Relaxed point defects in Tb5Ag2Sb (I4/mcm)

Each is one defect in a periodic cell, named by the atoms that it adds and removes. Nearby atoms may have rearranged, and its site needn't be the most stable one. Unless it was free, the lattice is the bulk crystal's, which may come from another functional.

One Sb vacancy (Ag16Sb7Tb40), relaxed in r2SCAN+rVV10:
63
Lattice="-8.0557 -8.0557 0 8.0557 -8.0557 0 0 0 12.987" pbc="T T T"
Ag 1.066 -13.173 0.045
Ag -5.117 -9.121 0.045
Ag 5.117 -6.99 0.045
Tb -4.028 -4.028 0.014
Tb 4.028 -4.028 0.014
Ag -1.066 -2.938 0.045
Tb -1.271 -13.297 1.914
Tb 1.248 -10.823 1.91
Tb -2.768 -9.303 1.91
Tb 5.242 -9.326 1.914
Tb -5.242 -6.785 1.914
Tb 2.768 -6.808 1.91
Tb -1.248 -5.288 1.91
Tb 1.271 -2.814 1.914
Sb 0 -8.056 3.247
Sb -4.028 -4.028 3.247
Sb 4.028 -4.028 3.247
Tb 1.271 -13.297 4.58
Tb -1.248 -10.823 4.583
Tb -5.242 -9.326 4.58
Tb 2.768 -9.303 4.583
Tb -2.768 -6.808 4.583
Tb 5.242 -6.785 4.58
Tb 1.248 -5.288 4.583
Tb -1.271 -2.814 4.58
Ag -1.066 -13.173 6.448
Ag 5.117 -9.121 6.448
Ag -5.117 -6.99 6.448
Ag 1.066 -2.938 6.448
Ag 1.075 -11.006 6.502
Ag -2.951 -9.13 6.502
Tb 0 -8.056 6.516
Ag 2.951 -6.981 6.502
Ag -1.075 -5.105 6.502
Tb -4.028 -4.028 6.48
Tb 4.028 -4.028 6.48
Tb 0 0 6.503
Tb 1.247 -13.34 8.395
Tb -1.252 -10.846 8.403
Tb -5.284 -9.303 8.395
Tb 2.79 -9.308 8.403
Tb -2.79 -6.804 8.403
Tb 5.284 -6.808 8.395
Tb 1.252 -5.266 8.403
Tb -1.247 -2.772 8.395
Sb 0 -8.056 9.74
Sb -4.028 -4.028 9.74
Sb 4.028 -4.028 9.74
Sb 0 0 9.74
Tb -1.247 -13.34 11.085
Tb 1.252 -10.846 11.077
Tb -2.79 -9.308 11.077
Tb 5.284 -9.303 11.085
Tb -5.284 -6.808 11.085
Tb 2.79 -6.804 11.077
Tb -1.252 -5.266 11.077
Tb 1.247 -2.772 11.085
Ag -1.075 -11.006 12.979
Ag 2.951 -9.13 12.979
Tb 0 -8.056 12.964
Ag -2.951 -6.981 12.979
Ag 1.075 -5.105 12.979
Tb 0 0 12.977
